Relaxed surfaces of TiRu7O16 (Immm)

Miller indices refer to the conventional cell with roughly a = 6.4 Å, b = 6.4 Å, c = 12.4 Å. A slab's termination, or an adsorbate's site, needn't be the most stable one. Unless it was free, the lattice is the bulk crystal's, which may come from another functional.

A (100) slab with H added as an adsorbate (1 H, 48 O, 21 Ru and 3 Ti atoms), relaxed in RPBE with the first 44 atoms held:
73
Lattice="6.5116 0 0 0 12.3743 0 0 0 23.7775" pbc="T T F"
O 0 3.105 6.068
O 0 9.269 6.068
O 0 0 6.255
O 0 6.187 6.268
Ru 0 1.586 7.289
O 2.023 1.565 7.338
O 4.488 1.565 7.338
Ru 0 4.599 7.289
O 2.008 4.682 7.253
O 4.504 4.682 7.253
O 2.008 7.693 7.253
O 4.504 7.693 7.253
Ru 0 7.775 7.289
Ru 0 10.788 7.289
O 2.023 10.809 7.338
O 4.488 10.809 7.338
Ru 3.256 0 7.493
Ru 3.256 3.137 7.506
Ru 3.256 9.237 7.506
Ti 3.256 6.187 7.556
O 0 0 8.614
O 0 3.104 8.663
O 0 6.187 8.656
O 0 9.271 8.663
O 3.256 0 9.384
O 3.256 3.078 9.379
O 3.256 6.187 9.365
O 3.256 9.296 9.379
Ti 0 0 10.639
O 1.285 1.509 10.639
Ru 3.256 1.545 10.639
O 5.227 1.509 10.639
Ru 0 3.071 10.639
O 1.268 4.633 10.639
Ru 3.256 4.618 10.639
O 5.243 4.633 10.639
Ru 0 6.187 10.639
O 1.268 7.742 10.639
O 5.243 7.742 10.639
Ru 3.256 7.756 10.639
Ru 0 9.303 10.639
Ru 3.256 10.829 10.639
O 1.285 10.865 10.639
O 5.227 10.865 10.639
O 3.257 0.001 11.897
O 3.257 3.079 11.9
O 3.259 6.185 11.921
O 3.255 9.297 11.895
O 6.504 3.11 12.638
O 6.5 6.194 12.635
O 6.505 9.275 12.597
O 6.504 12.368 12.673
Ti 3.249 6.199 13.729
Ru 3.246 0.004 13.791
Ru 3.24 3.14 13.772
Ru 3.248 9.241 13.766
O 2.001 1.564 13.932
O 2.016 10.803 13.934
O 4.479 10.803 13.945
Ru 6.506 1.535 13.968
O 4.493 1.572 13.96
O 1.998 4.687 14.03
Ru 6.506 4.669 13.95
O 2 7.699 14.022
O 4.498 7.704 14.033
Ru 6.503 7.815 13.993
Ru 6.503 10.759 13.985
O 4.492 4.676 14.08
O 6.506 6.224 15.015
O 6.509 12.35 15.029
O 0.001 9.272 15.26
O 0.076 3.11 15.378
H 5.837 3.122 15.996

A (100) slab with H added as an adsorbate (1 H, 48 O, 21 Ru and 3 Ti atoms), relaxed in RPBE with the first 44 atoms held:
73
Lattice="6.5116 0 0 0 12.3743 0 0 0 23.7775" pbc="T T F"
O 0 3.105 6.068
O 0 9.269 6.068
O 0 0 6.255
O 0 6.187 6.268
Ru 0 1.586 7.289
O 2.023 1.565 7.338
O 4.488 1.565 7.338
Ru 0 4.599 7.289
O 2.008 4.682 7.253
O 4.504 4.682 7.253
O 2.008 7.693 7.253
O 4.504 7.693 7.253
Ru 0 7.775 7.289
Ru 0 10.788 7.289
O 2.023 10.809 7.338
O 4.488 10.809 7.338
Ru 3.256 0 7.493
Ru 3.256 3.137 7.506
Ru 3.256 9.237 7.506
Ti 3.256 6.187 7.556
O 0 0 8.614
O 0 3.104 8.663
O 0 6.187 8.656
O 0 9.271 8.663
O 3.256 0 9.384
O 3.256 3.078 9.379
O 3.256 6.187 9.365
O 3.256 9.296 9.379
Ti 0 0 10.639
O 1.285 1.509 10.639
Ru 3.256 1.545 10.639
O 5.227 1.509 10.639
Ru 0 3.071 10.639
O 1.268 4.633 10.639
Ru 3.256 4.618 10.639
O 5.243 4.633 10.639
Ru 0 6.187 10.639
O 1.268 7.742 10.639
O 5.243 7.742 10.639
Ru 3.256 7.756 10.639
Ru 0 9.303 10.639
Ru 3.256 10.829 10.639
O 1.285 10.865 10.639
O 5.227 10.865 10.639
O 3.256 3.079 11.898
O 3.256 6.189 11.918
O 3.256 9.296 11.895
O 3.256 12.37 11.896
O 0 3.107 12.648
O 0 6.204 12.641
O 0 9.276 12.595
O 0 12.341 12.688
Ti 3.256 6.203 13.725
Ru 3.256 3.135 13.775
Ru 3.256 9.235 13.762
Ru 3.256 12.363 13.788
O 2.008 1.547 13.931
O 4.503 1.547 13.931
Ru 0 4.715 13.932
O 2.022 10.788 13.946
O 4.489 10.788 13.946
Ru 0 1.487 13.953
O 2.006 4.695 14.034
O 4.506 4.695 14.034
O 2.005 7.708 14.034
O 4.507 7.708 14.034
Ru 0 7.851 14.015
Ru 0 10.723 14.005
O 0 6.261 15.039
O 0 12.316 15.053
O 0 3.113 15.244
O 0 9.272 15.327
H 0 3.13 16.212

A (100) slab (48 O, 21 Ru and 3 Ti atoms), relaxed in RPBE with the first 44 atoms held:
72
Lattice="6.5116 0 0 0 12.3743 0 0 0 23.7775" pbc="T T F"
O 0 3.105 6.068
O 0 9.269 6.068
O 0 0 6.255
O 0 6.187 6.268
Ru 0 1.586 7.289
O 2.023 1.565 7.338
O 4.488 1.565 7.338
Ru 0 4.599 7.289
O 2.008 4.682 7.253
O 4.504 4.682 7.253
O 2.008 7.693 7.253
O 4.504 7.693 7.253
Ru 0 7.775 7.289
Ru 0 10.788 7.289
O 2.023 10.809 7.338
O 4.488 10.809 7.338
Ru 3.256 0 7.493
Ru 3.256 3.137 7.506
Ru 3.256 9.237 7.506
Ti 3.256 6.187 7.556
O 0 0 8.614
O 0 3.104 8.663
O 0 6.187 8.656
O 0 9.271 8.663
O 3.256 0 9.384
O 3.256 3.078 9.379
O 3.256 6.187 9.365
O 3.256 9.296 9.379
Ti 0 0 10.639
O 1.285 1.509 10.639
Ru 3.256 1.545 10.639
O 5.227 1.509 10.639
Ru 0 3.071 10.639
O 1.268 4.633 10.639
Ru 3.256 4.618 10.639
O 5.243 4.633 10.639
Ru 0 6.187 10.639
O 1.268 7.742 10.639
O 5.243 7.742 10.639
Ru 3.256 7.756 10.639
Ru 0 9.303 10.639
Ru 3.256 10.829 10.639
O 1.285 10.865 10.639
O 5.227 10.865 10.639
O 3.256 0 11.895
O 3.256 3.078 11.899
O 3.256 6.187 11.912
O 3.256 9.296 11.898
O 6.51 3.104 12.615
O 6.509 6.187 12.62
O 6.51 9.27 12.614
O 6.51 0 12.661
Ti 3.254 6.187 13.721
Ru 3.253 -0.001 13.785
Ru 3.254 3.137 13.772
Ru 3.253 9.237 13.771
O 2.021 1.564 13.94
O 4.486 1.564 13.942
O 2.02 10.808 13.939
O 4.486 10.808 13.941
Ru 6.509 1.583 13.988
Ru 6.509 4.602 13.986
O 2.006 4.683 14.023
O 4.501 4.682 14.027
O 2.005 7.693 14.025
O 4.501 7.693 14.028
Ru 6.509 7.778 13.99
Ru 6.509 10.786 13.989
O 6.509 6.189 15.009
O 6.508 12.372 15.022
O 6.511 3.105 15.204
O 6.511 9.268 15.214

A (100) slab with O2H added as an adsorbate (1 H, 50 O, 21 Ru and 3 Ti atoms, net moment 10.5 μB), relaxed in r2SCAN with the first 44 atoms held:
75
Lattice="6.4056 0 0 0 12.3246 0 0 0 23.638" pbc="T T F"
O 0 6.162 6.136
O 0 0 6.169
O 0 3.103 6.153
O 0 9.222 6.153
O 1.977 4.681 7.217
O 4.429 4.681 7.217
O 1.977 7.643 7.217
O 4.429 7.643 7.217
Ru 0 1.546 7.285
O 1.98 1.554 7.303
O 4.425 1.554 7.303
Ru 0 4.631 7.263
Ru 0 7.694 7.263
Ru 0 10.779 7.285
O 1.98 10.771 7.303
O 4.425 10.771 7.303
Ru 3.203 0 7.47
Ru 3.203 3.127 7.477
Ti 3.203 6.162 7.521
Ru 3.203 9.197 7.477
O 0 0 8.608
O 0 3.091 8.626
O 0 6.162 8.624
O 0 9.234 8.626
O 3.203 0 9.32
O 3.203 3.07 9.322
O 3.203 6.162 9.308
O 3.203 9.254 9.322
Ti 0 0 10.569
O 1.263 1.502 10.569
Ru 3.203 1.542 10.569
O 5.142 1.502 10.569
Ru 0 3.062 10.569
O 1.259 4.616 10.569
Ru 3.203 4.606 10.569
O 5.147 4.616 10.569
Ru 0 6.162 10.569
O 1.259 7.708 10.569
Ru 3.203 7.719 10.569
O 5.147 7.708 10.569
Ru 0 9.262 10.569
O 1.263 10.823 10.569
Ru 3.203 10.783 10.569
O 5.142 10.823 10.569
O 3.195 3.076 11.844
O 3.203 6.167 11.816
O 3.201 9.252 11.82
O 3.202 12.318 11.81
O 6.398 3.09 12.507
O 6.402 6.172 12.504
O 6.403 9.229 12.512
O 6.403 12.302 12.526
Ti 3.191 6.137 13.608
Ru 3.198 9.194 13.663
Ru 3.194 12.315 13.653
O 1.959 1.518 13.812
O 4.433 1.52 13.831
Ru 6.403 1.519 13.823
Ru 3.199 3.106 13.819
Ru 6.399 4.644 13.83
O 1.972 10.763 13.842
O 4.422 10.763 13.843
O 1.952 4.705 13.856
O 4.436 4.701 13.881
O 1.972 7.645 13.914
O 4.422 7.645 13.912
Ru 6.398 7.701 13.874
Ru 6.4 10.768 13.868
O 6.375 3.1 14.953
O 6.397 6.172 14.981
O 6.4 9.219 15
O 6.398 12.303 14.964
O 3.151 3.095 15.734
H 5.073 3.102 15.902
O 4.278 3.086 16.519

A (100) slab with O added as an adsorbate (49 O, 21 Ru and 3 Ti atoms, net moment 10.7 μB), relaxed in r2SCAN with the first 44 atoms held:
73
Lattice="6.4056 0 0 0 12.3246 0 0 0 23.638" pbc="T T F"
O 0 6.162 6.136
O 0 0 6.169
O 0 3.103 6.153
O 0 9.222 6.153
O 1.977 4.681 7.217
O 4.429 4.681 7.217
O 1.977 7.643 7.217
O 4.429 7.643 7.217
Ru 0 1.546 7.285
O 1.98 1.554 7.303
O 4.425 1.554 7.303
Ru 0 4.631 7.263
Ru 0 7.694 7.263
Ru 0 10.779 7.285
O 1.98 10.771 7.303
O 4.425 10.771 7.303
Ru 3.203 0 7.47
Ru 3.203 3.127 7.477
Ti 3.203 6.162 7.521
Ru 3.203 9.197 7.477
O 0 0 8.608
O 0 3.091 8.626
O 0 6.162 8.624
O 0 9.234 8.626
O 3.203 0 9.32
O 3.203 3.07 9.322
O 3.203 6.162 9.308
O 3.203 9.254 9.322
Ti 0 0 10.569
O 1.263 1.502 10.569
Ru 3.203 1.542 10.569
O 5.142 1.502 10.569
Ru 0 3.062 10.569
O 1.259 4.616 10.569
Ru 3.203 4.606 10.569
O 5.147 4.616 10.569
Ru 0 6.162 10.569
O 1.259 7.708 10.569
Ru 3.203 7.719 10.569
O 5.147 7.708 10.569
Ru 0 9.262 10.569
O 1.263 10.823 10.569
Ru 3.203 10.783 10.569
O 5.142 10.823 10.569
O 3.203 3.076 11.803
O 3.203 6.162 11.831
O 3.203 9.249 11.803
O 3.203 0 11.867
O 0 0 12.51
O 0 3.096 12.502
O 0 6.163 12.51
O 0 9.23 12.502
Ru 3.203 3.115 13.642
Ti 3.203 6.163 13.618
Ru 3.203 9.211 13.641
Ru 0 1.549 13.82
O 1.97 1.579 13.801
O 4.436 1.579 13.8
O 1.97 10.748 13.801
O 4.436 10.747 13.8
Ru 0 10.777 13.82
Ru 3.203 0.001 13.942
Ru 0 4.63 13.881
O 1.981 4.676 13.906
O 4.424 4.676 13.906
Ru 0 7.696 13.881
O 1.981 7.65 13.905
O 4.424 7.65 13.905
O 0 0 14.927
O 0 3.116 14.973
O 0 6.163 15.007
O 0 9.21 14.973
O 3.204 0 15.634

A (100) slab (64 O, 28 Ru and 4 Ti atoms, net moment 12.1 μB), relaxed in r2SCAN:
96
Lattice="6.4056 0 0 0 12.3246 0 0 0 26.8384" pbc="T T F"
O 0 6.162 7.348
O 0 0 7.387
O 0 3.106 7.364
O 0 9.219 7.364
Ru 0 1.552 8.497
Ru 0 4.632 8.475
O 1.98 4.679 8.477
O 4.425 4.679 8.477
O 1.98 7.646 8.477
O 4.425 7.646 8.477
Ru 0 7.692 8.475
Ru 0 10.772 8.497
O 1.979 1.557 8.562
O 4.427 1.557 8.562
O 1.979 10.768 8.562
O 4.427 10.768 8.562
Ru 3.203 0 8.755
Ru 3.203 3.126 8.766
Ti 3.203 6.162 8.812
Ru 3.203 9.199 8.766
O 0 0 9.814
O 0 3.093 9.828
O 0 6.162 9.83
O 0 9.231 9.828
O 3.203 0 10.609
O 3.203 3.075 10.613
O 3.203 6.162 10.596
O 3.203 9.249 10.613
Ti 0 0 11.731
O 1.264 1.507 11.797
O 5.142 1.507 11.797
Ru 0 3.065 11.761
O 1.261 4.617 11.813
O 5.145 4.617 11.813
Ru 0 6.162 11.767
O 1.261 7.708 11.813
O 5.145 7.708 11.813
Ru 0 9.26 11.761
O 1.264 10.818 11.797
O 5.142 10.818 11.797
Ru 3.203 1.541 11.869
Ru 3.203 4.618 11.894
Ru 3.203 7.707 11.894
Ru 3.203 10.784 11.869
O 3.203 0 13.131
O 3.203 3.079 13.133
O 3.203 6.162 13.13
O 3.203 9.245 13.133
O 0 0 13.708
O 0 3.083 13.706
O 0 6.162 13.708
O 0 9.242 13.706
Ru 0 1.545 14.944
Ru 0 10.78 14.944
O 1.942 1.546 15.025
O 4.464 1.546 15.025
Ru 0 4.622 14.969
O 1.939 4.656 15.041
O 4.467 4.656 15.041
Ru 0 7.703 14.969
O 1.939 7.669 15.041
O 4.467 7.669 15.041
O 1.942 10.779 15.025
O 4.464 10.779 15.025
Ru 3.203 0 15.071
Ru 3.203 3.098 15.078
Ti 3.203 6.162 15.108
Ru 3.203 9.227 15.078
O 0 0 16.243
O 0 3.087 16.225
O 0 6.162 16.229
O 0 9.238 16.225
O 3.203 0 17.008
O 3.203 3.069 17.011
O 3.203 6.162 17.024
O 3.203 9.256 17.011
Ti 0 0 18.026
Ru 0 3.037 18.073
Ru 0 6.162 18.083
Ru 0 9.288 18.073
O 1.224 4.606 18.277
Ru 3.203 4.61 18.341
O 5.182 4.606 18.277
O 1.224 7.719 18.277
Ru 3.203 7.715 18.341
O 5.182 7.719 18.277
O 1.223 1.484 18.361
Ru 3.203 1.53 18.363
O 5.183 1.484 18.361
O 1.223 10.841 18.361
Ru 3.203 10.795 18.363
O 5.183 10.841 18.361
O 3.203 0 19.49
O 3.203 3.056 19.475
O 3.203 6.162 19.451
O 3.203 9.268 19.475

A (010) slab (64 O, 28 Ru and 4 Ti atoms, net moment 3.8 μB), relaxed in r2SCAN:
96
Lattice="6.4007 0 0 0 12.3246 0 0 0 26.8355" pbc="T T F"
O 0 1.561 7.314
O 0 10.763 7.314
O 0 4.623 7.373
O 0 7.702 7.373
Ti 0 0 8.288
O 1.978 0 8.513
O 4.423 0 8.513
Ru 0 3.07 8.489
O 1.972 3.079 8.548
O 4.429 3.079 8.548
Ru 0 6.162 8.495
O 1.981 6.162 8.527
O 4.42 6.162 8.527
O 1.972 9.245 8.548
O 4.429 9.245 8.548
Ru 0 9.255 8.489
Ru 3.2 1.533 8.777
Ru 3.2 4.62 8.759
Ru 3.2 7.705 8.759
Ru 3.2 10.791 8.777
O 0 1.541 9.795
O 0 4.617 9.83
O 0 7.708 9.83
O 0 10.784 9.795
O 3.2 1.559 10.623
O 3.2 4.65 10.6
O 3.2 7.675 10.6
O 3.2 10.766 10.623
Ru 0 1.543 11.687
Ru 0 10.782 11.687
O 1.26 0 11.773
O 5.141 0 11.773
O 1.261 3.084 11.788
O 5.14 3.084 11.788
Ru 0 4.62 11.768
O 1.272 6.162 11.81
O 5.129 6.162 11.81
Ru 0 7.705 11.768
O 1.261 9.24 11.788
O 5.14 9.24 11.788
Ru 3.2 0 11.878
Ru 3.2 3.105 11.853
Ru 3.2 9.22 11.853
Ti 3.2 6.162 12.049
O 3.2 1.551 13.125
O 3.2 10.774 13.125
O 3.2 4.646 13.153
O 3.2 7.679 13.153
O 0 1.517 13.682
O 0 4.612 13.711
O 0 7.713 13.711
O 0 10.808 13.682
Ti 0 0 14.787
O 1.929 0 15.025
O 4.472 0 15.025
Ru 0 3.057 14.982
O 1.94 3.078 15.047
O 4.461 3.078 15.047
Ru 0 6.162 14.957
O 1.94 9.247 15.047
O 4.461 9.247 15.047
Ru 0 9.267 14.982
Ru 3.2 1.542 15.068
Ru 3.2 4.62 15.149
O 1.941 6.162 15.062
O 4.46 6.162 15.062
Ru 3.2 7.705 15.149
Ru 3.2 10.782 15.068
O 0 1.512 16.235
O 0 4.603 16.212
O 0 7.721 16.212
O 0 10.812 16.235
O 3.2 1.545 17.006
O 3.2 4.621 17.041
O 3.2 7.703 17.041
O 3.2 10.779 17.006
Ru 0 1.543 18.076
Ru 0 4.629 18.059
Ru 0 7.695 18.059
Ru 0 10.782 18.076
O 1.219 0 18.309
Ru 3.2 0 18.341
O 5.181 0 18.309
O 1.228 3.083 18.288
Ru 3.2 3.093 18.347
O 5.172 3.083 18.288
O 1.222 6.162 18.322
O 5.178 6.162 18.322
O 1.228 9.242 18.288
Ru 3.2 9.232 18.347
O 5.172 9.242 18.288
Ti 3.2 6.162 18.548
O 3.2 1.54 19.462
O 3.2 4.601 19.522
O 3.2 7.724 19.522
O 3.2 10.785 19.462
